Relaxed structures from a DFT study of S substituting for Ti at the (113) twin boundary in C54 TiSi2

They can include metastable forms and reference structures, such as a clean host or a free molecule. Learned potentials proposed many of the starting structures, and made any amorphous part.

A periodic cell (1 S, 96 Si and 47 Ti atoms), relaxed in r2SCAN with the first 20 atoms held:
144
Lattice="9.5151 0 0 3.6002 7.5218 0 0 0 28.5201" pbc="T T T"
Si 4.846 6.03 0.62
Si 9.604 6.03 0.62
Si 2.332 2.714 0.798
Si 7.089 2.714 0.798
Si 7.17 7.119 0.988
Si 11.927 7.119 0.988
Ti 4.736 3.611 1.325
Ti 9.494 3.611 1.325
Ti 1.089 0.76 1.959
Ti 5.847 0.76 1.959
Si 5.851 3.106 26.731
Si 10.609 3.106 26.731
Si 4.641 5.986 26.879
Si 9.398 5.986 26.879
Ti 3.598 1.864 27.319
Ti 8.355 1.864 27.319
Si 1.187 0.91 28.019
Si 5.945 0.91 28.019
Ti 2.397 4.916 28.019
Ti 7.155 4.916 28.019
Si 2.354 4.869 2.132
Si 7.113 4.869 2.13
Si 3.527 1.899 2.761
Si 8.284 1.899 2.762
Si 4.797 5.93 3.012
Si 9.56 5.927 3.014
Si 5.936 3.078 3.505
Si 10.692 3.078 3.508
Ti 7.15 7.06 3.661
Ti 11.908 7.058 3.667
Ti 3.542 4.166 4.302
Ti 8.3 4.165 4.301
Si 1.144 0.723 4.492
Si 5.9 0.725 4.49
Si 5.946 5.327 5.114
Si 10.698 5.324 5.121
Si 3.597 1.82 5.266
Si 8.353 1.821 5.266
Si 3.616 6.436 5.834
Si 8.372 6.439 5.827
Ti 5.956 2.965 6.045
Ti 10.718 2.961 6.054
Ti 2.369 0.07 6.629
Ti 7.128 0.064 6.622
Si 3.55 4.125 6.842
Si 8.322 4.13 6.836
Si 4.732 1.215 7.422
Si 9.484 1.211 7.423
Si 5.995 5.236 7.59
Si 10.776 5.229 7.616
Si 2.438 2.322 8.193
Si 7.197 2.312 8.169
Ti 3.602 6.377 8.38
Ti 8.377 6.385 8.367
Ti 4.788 3.465 8.957
Ti 9.544 3.476 8.979
Si 2.382 0.006 9.165
Si 7.111 0.009 9.163
Si 7.183 4.615 9.714
Si 2.357 4.625 9.823
Si 9.618 1.096 9.941
Si 4.795 1.112 9.958
Si 4.842 5.731 10.472
Si 9.595 5.748 10.537
Ti 7.167 2.279 10.72
Ti 2.451 2.264 10.773
Ti 12.004 6.842 11.28
Ti 7.148 6.9 11.341
Si 9.581 3.328 11.459
Si 4.802 3.413 11.495
Si 6.029 0.294 11.942
Si 1.256 0.489 12.222
Si 7.064 4.466 12.178
Si 2.643 4.472 12.401
Si 8.483 1.475 12.653
Ti 4.921 5.608 12.967
Si 3.595 2.202 13.156
S 9.042 4.686 13.611
Ti 6.053 2.567 13.75
Ti 10.618 2.759 13.735
Si 12.116 6.625 13.748
Si 4.483 0.077 13.761
Si 8.256 1.448 14.92
Si 6.027 4.79 15.054
Si 10.774 4.945 15.056
Si 4.724 6.994 15.126
Si 2.61 1.317 15.225
Si 6.031 0.428 15.492
Ti 3.587 3.829 15.455
Ti 8.346 3.837 15.704
Ti 7.224 6.721 16.224
Ti 11.921 6.766 16.253
Si 5.936 2.661 16.412
Si 10.622 2.753 16.403
Si 9.538 5.624 17.048
Si 4.771 5.483 17.083
Si 3.653 1.547 17.29
Si 8.304 1.559 17.323
Si 2.388 4.421 17.723
Si 7.116 4.444 17.827
Ti 1.199 0.413 17.866
Ti 5.944 0.443 18.017
Ti 4.777 3.334 18.604
Ti 9.54 3.349 18.585
Si 7.194 6.777 18.776
Si 11.965 6.764 18.781
Si 2.396 2.171 19.348
Si 7.156 2.196 19.422
Si 4.744 5.694 19.563
Si 9.505 5.694 19.565
Si 4.714 1.079 20.144
Si 9.504 1.063 20.087
Ti 2.396 4.539 20.296
Ti 7.15 4.556 20.344
Ti 5.977 7.454 20.906
Ti 10.74 7.458 20.91
Si 4.803 3.386 21.141
Si 9.559 3.385 21.123
Si 3.618 6.298 21.704
Si 8.385 6.31 21.71
Si 2.352 2.297 21.879
Si 7.115 2.291 21.903
Si 10.691 5.196 22.438
Si 5.93 5.201 22.457
Ti 9.522 1.137 22.648
Ti 4.762 1.143 22.67
Ti 3.577 4.058 23.27
Ti 8.339 4.058 23.265
Si 6.016 7.511 23.449
Si 10.776 7.502 23.449
Si 5.984 2.896 24.079
Si 10.745 2.891 24.065
Si 3.562 6.427 24.214
Si 8.319 6.425 24.216
Si 3.534 1.798 24.788
Si 8.297 1.794 24.782
Ti 5.994 5.245 24.983
Ti 10.753 5.242 24.978
Ti 1.188 0.694 25.589
Ti 5.946 0.695 25.588
Si 3.613 4.058 25.835
Si 8.372 4.055 25.832
Si 7.147 7.055 26.377
Si 11.904 7.053 26.377

A periodic cell (96 Si and 48 Ti atoms), relaxed in r2SCAN with the first 20 atoms held:
144
Lattice="9.5151 0 0 3.6002 7.5218 0 0 0 28.5201" pbc="T T T"
Si 4.846 6.03 0.62
Si 9.604 6.03 0.62
Si 2.332 2.714 0.798
Si 7.089 2.714 0.798
Si 7.17 7.119 0.988
Si 11.927 7.119 0.988
Ti 4.736 3.611 1.325
Ti 9.494 3.611 1.325
Ti 1.089 0.76 1.959
Ti 5.847 0.76 1.959
Si 5.851 3.106 26.731
Si 10.609 3.106 26.731
Si 4.641 5.986 26.879
Si 9.398 5.986 26.879
Ti 3.598 1.864 27.319
Ti 8.355 1.864 27.319
Si 1.187 0.91 28.019
Si 5.945 0.91 28.019
Ti 2.397 4.916 28.019
Ti 7.155 4.916 28.019
Si 2.342 4.866 2.133
Si 7.102 4.867 2.132
Si 3.52 1.894 2.762
Si 8.277 1.895 2.765
Si 4.785 5.924 3.014
Si 9.544 5.922 3.015
Si 5.926 3.07 3.508
Si 10.681 3.069 3.514
Ti 7.133 7.053 3.664
Ti 11.89 7.051 3.669
Ti 3.525 4.16 4.303
Ti 8.282 4.158 4.304
Si 1.12 0.714 4.497
Si 5.873 0.716 4.495
Si 5.92 5.319 5.12
Si 10.676 5.312 5.123
Si 3.565 1.807 5.268
Si 8.325 1.809 5.275
Si 3.586 6.425 5.843
Si 8.341 6.425 5.836
Ti 5.921 2.954 6.048
Ti 10.683 2.945 6.061
Ti 7.091 0.048 6.633
Ti 2.335 0.057 6.642
Si 3.507 4.111 6.841
Si 8.284 4.111 6.844
Si 4.694 1.202 7.421
Si 9.447 1.198 7.44
Si 5.967 5.22 7.605
Si 10.718 5.208 7.616
Si 2.389 2.299 8.216
Si 7.15 2.311 8.168
Ti 3.558 6.361 8.387
Ti 8.316 6.375 8.376
Ti 4.744 3.449 8.947
Ti 9.497 3.45 8.995
Si 7.067 0.004 9.169
Si 5.926 7.508 9.2
Si 2.344 4.573 9.784
Si 7.1 4.63 9.775
Si 4.705 1.102 9.96
Si 9.564 1.085 9.962
Si 4.778 5.718 10.511
Si 9.537 5.714 10.49
Ti 7.13 2.284 10.697
Ti 2.382 2.237 10.814
Ti 7.137 6.829 11.341
Ti 11.917 6.828 11.299
Si 4.859 3.411 11.428
Si 9.424 3.467 11.565
Si 6.005 0.457 11.93
Si 1.248 0.415 12.266
Si 2.266 4.515 12.33
Si 7.142 4.505 12.356
Si 8.485 1.509 12.608
Ti 4.66 5.515 13.005
Ti 9.398 5.689 13.042
Si 3.571 2.621 13.207
Si 11.858 6.675 13.734
Si 4.495 0.32 13.768
Ti 6.048 2.632 13.768
Ti 10.588 2.719 13.763
Si 8.335 1.5 14.885
Si 6.098 4.89 14.976
Si 10.753 4.893 15.04
Si 4.784 7.153 14.984
Si 2.707 1.391 15.224
Si 6.106 0.489 15.463
Ti 3.629 3.839 15.571
Ti 8.389 3.896 15.659
Ti 7.334 6.753 16.179
Ti 12.025 6.764 16.217
Si 5.998 2.733 16.405
Si 10.678 2.79 16.427
Si 4.856 5.554 17.039
Si 9.608 5.634 17.05
Si 3.704 1.571 17.314
Si 8.343 1.597 17.284
Si 2.454 4.445 17.769
Si 7.2 4.464 17.802
Ti 1.251 0.448 17.856
Ti 5.998 0.465 17.984
Ti 4.837 3.369 18.599
Ti 9.583 3.368 18.588
Si 7.237 6.801 18.755
Si 12.006 6.798 18.761
Si 2.441 2.194 19.357
Si 7.209 2.208 19.405
Si 4.791 5.724 19.537
Si 9.56 5.711 19.556
Si 4.763 1.096 20.128
Si 9.552 1.083 20.083
Ti 2.44 4.563 20.309
Ti 7.191 4.575 20.326
Ti 6.023 7.47 20.898
Ti 10.784 7.473 20.901
Si 4.838 3.407 21.133
Si 9.596 3.401 21.123
Si 3.664 6.319 21.695
Si 8.422 6.324 21.701
Si 2.384 2.31 21.88
Si 7.144 2.306 21.894
Si 5.966 5.212 22.449
Si 10.725 5.211 22.439
Ti 9.549 1.151 22.646
Ti 4.79 1.155 22.661
Ti 3.607 4.069 23.265
Ti 8.368 4.068 23.262
Si 6.038 7.521 23.444
Si 10.797 7.516 23.444
Si 6.009 2.905 24.074
Si 10.769 2.9 24.066
Si 3.579 6.436 24.209
Si 8.337 6.435 24.21
Si 3.556 1.802 24.784
Si 8.319 1.799 24.78
Ti 6.005 5.253 24.98
Ti 10.763 5.251 24.977
Ti 1.206 0.698 25.586
Ti 5.964 0.699 25.586
Si 3.618 4.06 25.831
Si 8.376 4.059 25.83
Si 7.156 7.058 26.375
Si 11.914 7.058 26.374

A periodic cell (1 S, 96 Si and 47 Ti atoms), relaxed in r2SCAN with the first 20 atoms held:
144
Lattice="9.5151 0 0 3.6002 7.5218 0 0 0 28.5201" pbc="T T T"
Si 4.846 6.03 0.62
Si 9.604 6.03 0.62
Si 2.332 2.714 0.798
Si 7.089 2.714 0.798
Si 7.17 7.119 0.988
Si 11.927 7.119 0.988
Ti 4.736 3.611 1.325
Ti 9.494 3.611 1.325
Ti 1.089 0.76 1.959
Ti 5.847 0.76 1.959
Si 5.851 3.106 26.731
Si 10.609 3.106 26.731
Si 4.641 5.986 26.879
Si 9.398 5.986 26.879
Ti 3.598 1.864 27.319
Ti 8.355 1.864 27.319
Si 1.187 0.91 28.019
Si 5.945 0.91 28.019
Ti 2.397 4.916 28.019
Ti 7.155 4.916 28.019
Si 2.355 4.867 2.129
Si 7.111 4.866 2.131
Si 3.527 1.889 2.76
Si 8.283 1.892 2.76
Si 4.804 5.923 3.014
Si 9.558 5.923 3.013
Si 5.94 3.068 3.505
Si 10.695 3.068 3.502
Ti 7.153 7.047 3.668
Ti 11.911 7.05 3.665
Ti 3.545 4.154 4.293
Ti 8.303 4.155 4.297
Si 1.145 0.714 4.491
Si 5.901 0.711 4.494
Si 5.946 5.31 5.12
Si 10.706 5.311 5.108
Si 3.599 1.803 5.263
Si 8.353 1.807 5.264
Si 3.619 6.421 5.828
Si 8.376 6.419 5.838
Ti 5.957 2.944 6.049
Ti 10.718 2.947 6.041
Ti 2.376 0.043 6.625
Ti 7.132 0.046 6.628
Si 3.561 4.107 6.826
Si 8.32 4.101 6.838
Si 4.732 1.183 7.426
Si 9.49 1.194 7.413
Si 6.023 5.214 7.615
Si 10.75 5.214 7.594
Si 2.441 2.293 8.16
Si 7.198 2.303 8.175
Ti 3.618 6.364 8.364
Ti 8.373 6.352 8.385
Ti 4.803 3.429 8.938
Ti 9.548 3.447 8.971
Si 5.978 7.513 9.175
Si 10.725 7.519 9.175
Si 2.404 4.572 9.681
Si 7.162 4.602 9.804
Si 9.601 1.074 9.928
Si 4.834 1.065 9.963
Si 4.855 5.684 10.461
Si 9.603 5.731 10.518
Ti 2.43 2.236 10.704
Ti 7.172 2.244 10.722
Ti 11.956 6.838 11.327
Si 4.78 3.353 11.444
Ti 7.186 6.83 11.364
Si 9.527 3.449 11.521
Si 1.239 0.454 12.122
Si 5.956 0.485 12.195
Si 2.488 4.436 12.159
Si 7.359 4.439 12.484
Si 8.567 1.544 12.646
Si 3.666 1.516 12.841
Ti 4.822 5.56 12.959
Ti 9.713 5.612 13.051
Ti 5.913 2.748 13.727
Ti 10.798 2.761 13.673
Si 7.434 6.579 13.838
Si 12.021 6.754 13.789
S 3.608 3.838 14.173
Si 8.112 1.552 14.891
Si 2.621 1.202 15.15
Si 6.015 4.921 15.099
Si 5.811 0.498 15.152
Si 10.874 4.819 15.216
Si 4.638 6.985 15.186
Ti 8.369 3.985 15.54
Ti 7.27 6.773 16.327
Ti 11.824 6.873 16.283
Si 5.997 2.722 16.388
Si 10.62 2.694 16.373
Si 4.692 5.52 17.127
Si 9.535 5.63 17.078
Si 3.576 1.603 17.3
Si 8.291 1.657 17.273
Si 2.46 4.419 17.639
Si 7.156 4.472 17.769
Ti 1.171 0.461 17.908
Ti 5.931 0.476 17.921
Ti 4.803 3.369 18.591
Ti 9.569 3.37 18.582
Si 7.165 6.822 18.801
Si 11.949 6.788 18.781
Si 2.394 2.193 19.377
Si 7.156 2.204 19.402
Si 9.509 5.716 19.549
Si 4.736 5.733 19.574
Si 4.725 1.102 20.113
Si 9.488 1.087 20.102
Ti 2.385 4.566 20.289
Ti 7.139 4.574 20.317
Ti 5.975 7.48 20.922
Ti 10.731 7.48 20.908
Si 4.789 3.411 21.129
Si 9.552 3.408 21.118
Si 3.606 6.319 21.707
Si 8.379 6.324 21.697
Si 2.353 2.318 21.886
Si 7.111 2.313 21.895
Si 10.689 5.212 22.437
Si 5.929 5.215 22.451
Ti 4.759 1.156 22.658
Ti 9.516 1.157 22.654
Ti 3.576 4.072 23.269
Ti 8.336 4.072 23.262
Si 10.77 7.518 23.446
Si 2.413 0.001 23.452
Si 5.982 2.903 24.076
Si 10.741 2.903 24.068
Si 3.562 6.438 24.214
Si 8.317 6.438 24.21
Si 3.535 1.804 24.786
Si 8.295 1.801 24.785
Ti 5.992 5.252 24.98
Ti 10.75 5.251 24.976
Ti 1.186 0.701 25.589
Ti 5.945 0.7 25.588
Si 3.609 4.061 25.835
Si 8.368 4.061 25.831
Si 7.147 7.058 26.376
Si 11.904 7.056 26.378

A periodic cell (1 S, 96 Si and 47 Ti atoms), relaxed in r2SCAN with the first 20 atoms held:
144
Lattice="9.5151 0 0 3.6002 7.5218 0 0 0 28.5201" pbc="T T T"
Si 4.846 6.03 0.62
Si 9.604 6.03 0.62
Si 2.332 2.714 0.798
Si 7.089 2.714 0.798
Si 7.17 7.119 0.988
Si 11.927 7.119 0.988
Ti 4.736 3.611 1.325
Ti 9.494 3.611 1.325
Ti 1.089 0.76 1.959
Ti 5.847 0.76 1.959
Si 5.851 3.106 26.731
Si 10.609 3.106 26.731
Si 4.641 5.986 26.879
Si 9.398 5.986 26.879
Ti 3.598 1.864 27.319
Ti 8.355 1.864 27.319
Si 1.187 0.91 28.019
Si 5.945 0.91 28.019
Ti 2.397 4.916 28.019
Ti 7.155 4.916 28.019
Si 2.344 4.866 2.128
Si 7.099 4.866 2.13
Si 3.521 1.889 2.755
Si 8.278 1.89 2.757
Si 4.784 5.92 3.011
Si 9.54 5.92 3.01
Si 5.925 3.066 3.504
Si 10.682 3.067 3.503
Ti 7.128 7.048 3.663
Ti 11.886 7.049 3.663
Ti 3.525 4.153 4.296
Ti 8.283 4.151 4.297
Si 1.112 0.712 4.488
Si 5.872 0.71 4.489
Si 5.92 5.308 5.115
Si 10.678 5.31 5.114
Si 3.558 1.804 5.258
Si 8.316 1.802 5.261
Si 3.586 6.418 5.826
Si 8.344 6.413 5.828
Ti 5.92 2.941 6.04
Ti 10.676 2.944 6.036
Ti 2.336 0.038 6.614
Ti 7.094 0.039 6.62
Si 3.521 4.106 6.833
Si 8.271 4.101 6.838
Si 4.689 1.182 7.399
Si 9.448 1.186 7.405
Si 5.963 5.2 7.606
Si 10.716 5.201 7.603
Si 2.385 2.299 8.152
Si 7.141 2.296 8.168
Ti 3.554 6.357 8.365
Ti 8.309 6.353 8.368
Ti 4.739 3.431 8.969
Ti 9.496 3.436 8.971
Si 5.901 7.508 9.154
Si 10.669 7.503 9.168
Si 2.339 4.603 9.775
Si 7.09 4.596 9.792
Si 4.748 1.063 9.902
Si 9.51 1.062 9.919
Si 4.778 5.698 10.47
Si 9.535 5.708 10.49
Ti 2.332 2.249 10.674
Ti 7.099 2.246 10.706
Ti 7.137 6.806 11.3
Ti 11.86 6.827 11.337
Si 4.696 3.412 11.544
Si 9.506 3.458 11.533
Si 1.176 0.435 12.054
Si 5.872 0.463 12.06
Si 2.423 4.423 12.338
Si 7.265 4.397 12.421
Si 3.652 1.501 12.593
Si 8.505 1.547 12.612
Ti 4.762 5.596 12.982
Ti 9.511 5.607 13.037
Ti 5.909 2.639 13.749
Si 7.172 6.588 13.748
Ti 10.712 2.556 13.761
Si 11.286 7.079 13.906
Si 3.569 1.51 14.852
Si 8.418 1.639 14.905
S 3.522 6.209 14.892
Si 6.076 4.807 15.044
Si 10.789 4.774 15.042
Si 5.84 0.461 15.278
Si 1.275 0.499 15.429
Ti 8.428 3.972 15.62
Ti 3.675 3.926 15.654
Ti 7.269 6.765 16.242
Si 6.113 2.653 16.409
Si 10.789 2.717 16.469
Si 9.645 5.618 17.092
Si 4.982 5.545 17.175
Si 8.411 1.45 17.316
Si 3.581 1.615 17.289
Si 2.473 4.477 17.808
Si 7.229 4.463 17.812
Ti 1.294 0.464 18.023
Ti 5.98 0.486 17.961
Ti 4.879 3.34 18.597
Ti 9.594 3.365 18.602
Si 11.996 6.835 18.633
Si 7.268 6.805 18.79
Si 2.455 2.229 19.419
Si 7.246 2.206 19.399
Si 4.785 5.697 19.599
Si 9.57 5.709 19.57
Si 4.8 1.093 20.135
Si 9.528 1.082 20.134
Ti 2.438 4.585 20.332
Ti 7.214 4.564 20.354
Ti 6.024 7.476 20.91
Ti 10.802 7.465 20.899
Si 4.848 3.408 21.14
Si 9.604 3.395 21.14
Si 3.657 6.333 21.712
Si 8.429 6.33 21.707
Si 2.398 2.308 21.909
Si 7.153 2.302 21.895
Si 5.971 5.213 22.457
Si 10.73 5.212 22.459
Ti 4.801 1.154 22.67
Ti 9.56 1.157 22.677
Ti 3.617 4.072 23.274
Ti 8.37 4.072 23.271
Si 10.803 7.52 23.448
Si 6.047 7.519 23.454
Si 6.016 2.906 24.078
Si 10.77 2.91 24.081
Si 3.584 6.436 24.221
Si 8.341 6.436 24.218
Si 3.565 1.8 24.789
Si 8.318 1.801 24.788
Ti 6.009 5.253 24.985
Ti 10.769 5.254 24.987
Ti 1.21 0.7 25.591
Ti 5.966 0.7 25.59
Si 3.618 4.06 25.837
Si 8.377 4.06 25.837
Si 7.159 7.059 26.38
Si 11.916 7.059 26.382

A periodic cell (1 S, 96 Si and 47 Ti atoms), relaxed in r2SCAN with the first 20 atoms held:
144
Lattice="9.5151 0 0 3.6002 7.5218 0 0 0 28.5201" pbc="T T T"
Si 4.846 6.03 0.62
Si 9.604 6.03 0.62
Si 2.332 2.714 0.798
Si 7.089 2.714 0.798
Si 7.17 7.119 0.988
Si 11.927 7.119 0.988
Ti 4.736 3.611 1.325
Ti 9.494 3.611 1.325
Ti 1.089 0.76 1.959
Ti 5.847 0.76 1.959
Si 5.851 3.106 26.731
Si 10.609 3.106 26.731
Si 4.641 5.986 26.879
Si 9.398 5.986 26.879
Ti 3.598 1.864 27.319
Ti 8.355 1.864 27.319
Si 1.187 0.91 28.019
Si 5.945 0.91 28.019
Ti 2.397 4.916 28.019
Ti 7.155 4.916 28.019
Si 2.337 4.869 2.132
Si 7.095 4.869 2.132
Si 3.518 1.9 2.764
Si 8.276 1.9 2.762
Si 4.774 5.925 3.014
Si 9.533 5.927 3.014
Si 5.911 3.079 3.513
Si 10.67 3.079 3.512
Ti 7.118 7.059 3.667
Ti 11.877 7.06 3.667
Ti 3.51 4.169 4.31
Ti 8.268 4.171 4.307
Si 1.099 0.726 4.497
Si 5.857 0.726 4.494
Si 5.9 5.332 5.13
Si 10.658 5.335 5.128
Si 3.537 1.821 5.272
Si 8.296 1.824 5.268
Si 3.561 6.443 5.846
Si 8.32 6.444 5.844
Ti 5.897 2.966 6.053
Ti 10.651 2.971 6.05
Ti 2.308 0.066 6.644
Ti 7.065 0.075 6.637
Si 8.24 4.14 6.848
Si 3.494 4.133 6.855
Si 4.661 1.221 7.428
Si 9.42 1.217 7.418
Si 5.938 5.217 7.622
Si 10.694 5.244 7.623
Si 2.347 2.336 8.176
Si 7.112 2.339 8.19
Ti 3.529 6.386 8.384
Ti 8.269 6.396 8.39
Ti 4.688 3.482 9.024
Ti 9.458 3.495 8.981
Si 2.266 0.018 9.202
Si 7.024 0.019 9.185
Si 7.044 4.641 9.831
Si 2.283 4.663 9.806
Si 4.708 1.119 9.949
Si 9.432 1.141 9.911
Si 4.748 5.708 10.539
Si 9.495 5.739 10.517
Ti 2.295 2.29 10.684
Ti 7.082 2.283 10.742
Ti 7.119 6.83 11.342
Ti 11.846 6.873 11.34
Si 9.487 3.506 11.534
Si 4.623 3.486 11.611
Si 1.149 0.392 11.89
Si 5.83 0.492 12.083
Si 2.225 4.418 12.471
Si 7.219 4.411 12.496
Si 3.585 1.577 12.647
Si 8.188 1.506 12.772
Ti 4.555 5.704 13.118
Ti 9.362 5.717 13.099
Ti 5.883 2.608 13.776
Si 11.715 6.698 13.791
Si 6.729 6.853 13.798
S 9.9 2.146 14.156
Si 5.773 0.08 15.011
Si 3.802 1.479 14.95
Si 10.87 4.699 14.95
Si 6.115 4.836 14.996
Si 7.738 1.337 15.117
Si 1.115 0.16 15.267
Ti 8.476 3.755 15.575
Ti 3.706 3.861 15.685
Ti 7.359 6.717 16.239
Ti 12.079 6.659 16.26
Si 6.042 2.7 16.44
Si 1.453 2.703 16.488
Si 9.694 5.545 16.999
Si 4.949 5.59 17.036
Si 3.629 1.54 17.318
Si 8.442 1.513 17.338
Si 7.28 4.421 17.766
Si 2.487 4.474 17.833
Ti 1.288 0.448 17.898
Ti 6.051 0.413 17.91
Ti 4.878 3.341 18.584
Ti 9.64 3.336 18.584
Si 7.304 6.758 18.775
Si 12.042 6.78 18.795
Si 2.475 2.187 19.409
Si 7.235 2.167 19.389
Si 4.844 5.698 19.54
Si 9.605 5.692 19.527
Si 4.824 1.063 20.097
Si 9.581 1.074 20.113
Ti 7.239 4.536 20.318
Ti 2.484 4.55 20.351
Ti 6.065 7.454 20.903
Ti 10.819 7.452 20.913
Si 4.874 3.383 21.123
Si 9.632 3.391 21.127
Si 3.707 6.311 21.703
Si 8.46 6.299 21.693
Si 2.417 2.287 21.9
Si 7.177 2.287 21.894
Si 6.003 5.193 22.443
Si 10.754 5.197 22.456
Ti 4.817 1.134 22.652
Ti 9.577 1.139 22.663
Ti 3.638 4.056 23.261
Ti 8.393 4.054 23.263
Si 6.061 7.505 23.448
Si 10.82 7.506 23.453
Si 6.032 2.892 24.069
Si 10.79 2.895 24.076
Si 3.598 6.423 24.214
Si 8.357 6.422 24.209
Si 3.579 1.792 24.779
Si 8.334 1.793 24.784
Ti 6.017 5.243 24.982
Ti 10.775 5.244 24.987
Ti 1.221 0.693 25.587
Ti 5.978 0.692 25.588
Si 3.626 4.055 25.831
Si 8.383 4.055 25.832
Si 7.164 7.056 26.373
Si 11.922 7.057 26.375

A periodic cell (1 S, 96 Si and 47 Ti atoms), relaxed in r2SCAN with the first 20 atoms held:
144
Lattice="9.5151 0 0 3.6002 7.5218 0 0 0 28.5201" pbc="T T T"
Si 4.846 6.03 0.62
Si 9.604 6.03 0.62
Si 2.332 2.714 0.798
Si 7.089 2.714 0.798
Si 7.17 7.119 0.988
Si 11.927 7.119 0.988
Ti 4.736 3.611 1.325
Ti 9.494 3.611 1.325
Ti 1.089 0.76 1.959
Ti 5.847 0.76 1.959
Si 5.851 3.106 26.731
Si 10.609 3.106 26.731
Si 4.641 5.986 26.879
Si 9.398 5.986 26.879
Ti 3.598 1.864 27.319
Ti 8.355 1.864 27.319
Si 1.187 0.91 28.019
Si 5.945 0.91 28.019
Ti 2.397 4.916 28.019
Ti 7.155 4.916 28.019
Si 2.357 4.866 2.119
Si 7.112 4.863 2.124
Si 3.53 1.878 2.748
Si 8.287 1.887 2.747
Si 4.805 5.919 3.005
Si 9.555 5.924 3
Si 5.948 3.055 3.495
Si 10.703 3.06 3.479
Ti 11.915 7.048 3.643
Ti 7.16 7.038 3.663
Ti 3.554 4.135 4.269
Ti 8.311 4.146 4.275
Si 1.154 0.709 4.476
Si 5.912 0.7 4.485
Si 5.96 5.282 5.092
Si 10.721 5.295 5.06
Si 3.618 1.781 5.243
Si 8.363 1.797 5.237
Si 3.625 6.403 5.774
Si 8.4 6.396 5.822
Ti 5.973 2.919 6.038
Ti 10.737 2.936 6
Ti 2.382 0.013 6.602
Ti 7.151 0.036 6.61
Si 3.597 4.08 6.794
Si 8.317 4.066 6.811
Si 4.756 1.145 7.41
Si 9.513 1.188 7.365
Si 10.729 5.213 7.503
Si 6.044 5.174 7.57
Si 2.466 2.238 8.092
Si 7.219 2.244 8.179
Ti 3.66 6.345 8.262
Ti 8.423 6.31 8.383
Ti 4.837 3.377 8.926
Ti 9.573 3.409 8.902
Si 5.966 7.493 9.14
Si 10.837 7.443 9.231
Si 2.459 4.496 9.41
Si 7.183 4.516 9.73
Si 4.935 1.007 9.928
Si 9.422 0.99 9.852
Si 4.854 5.611 10.369
Si 9.619 5.622 10.532
Ti 2.437 2.271 10.618
Ti 7.184 2.186 10.796
Ti 7.218 6.795 11.273
Si 9.648 3.228 11.391
Si 4.726 3.382 11.485
Si 1.288 0.36 11.687
Si 2.271 4.653 11.746
Si 5.941 0.395 12.243
Si 7.101 4.474 12.2
Si 3.699 1.481 12.604
Ti 4.83 5.621 12.876
Ti 9.56 5.469 13.04
Si 8.381 2.841 13.276
Ti 5.851 2.719 13.724
Si 7.208 6.551 13.742
S 0.24 0.264 13.805
Ti 1.381 2.705 13.759
Si 2.629 5.175 13.871
Si 3.648 1.512 14.902
Si 9.446 7.321 14.943
Si 5.958 4.925 15.055
Si 7.457 1.429 15.279
Si 10.536 4.82 15.327
Si 1.498 0.546 15.572
Ti 8.315 3.824 15.677
Ti 3.601 3.917 15.738
Ti 7.22 6.799 16.271
Ti 11.953 6.753 16.261
Si 10.724 2.697 16.502
Si 5.91 2.817 16.458
Si 4.804 5.67 17.069
Si 9.428 5.637 17.185
Si 3.536 1.616 17.33
Si 8.407 1.564 17.391
Si 7.114 4.48 17.834
Ti 5.955 0.489 17.936
Si 2.379 4.491 17.865
Ti 1.192 0.48 18.045
Ti 4.775 3.388 18.617
Ti 9.536 3.38 18.649
Si 7.207 6.822 18.815
Si 11.94 6.804 18.808
Si 7.15 2.227 19.408
Si 2.406 2.228 19.45
Si 4.749 5.729 19.594
Si 9.52 5.722 19.632
Si 4.751 1.103 20.131
Si 9.474 1.112 20.172
Ti 2.4 4.586 20.378
Ti 7.158 4.583 20.36
Ti 5.982 7.488 20.937
Ti 10.74 7.49 20.94
Si 4.805 3.417 21.155
Si 9.565 3.414 21.175
Si 3.626 6.337 21.733
Si 8.374 6.338 21.741
Si 2.358 2.314 21.931
Si 7.115 2.324 21.918
Si 5.932 5.221 22.473
Si 10.691 5.226 22.481
Ti 4.77 1.164 22.678
Ti 9.525 1.162 22.694
Ti 3.581 4.077 23.286
Ti 8.335 4.082 23.292
Si 2.42 0.001 23.469
Si 7.176 0.007 23.472
Si 5.986 2.911 24.089
Si 10.741 2.913 24.097
Si 3.565 6.44 24.233
Si 8.324 6.443 24.236
Si 3.541 1.806 24.797
Si 8.294 1.809 24.801
Ti 6.001 5.256 24.996
Ti 10.757 5.256 24.998
Ti 1.188 0.704 25.597
Ti 5.946 0.705 25.599
Si 3.612 4.061 25.844
Si 8.369 4.063 25.847
Si 7.146 7.061 26.393
Si 11.905 7.061 26.391
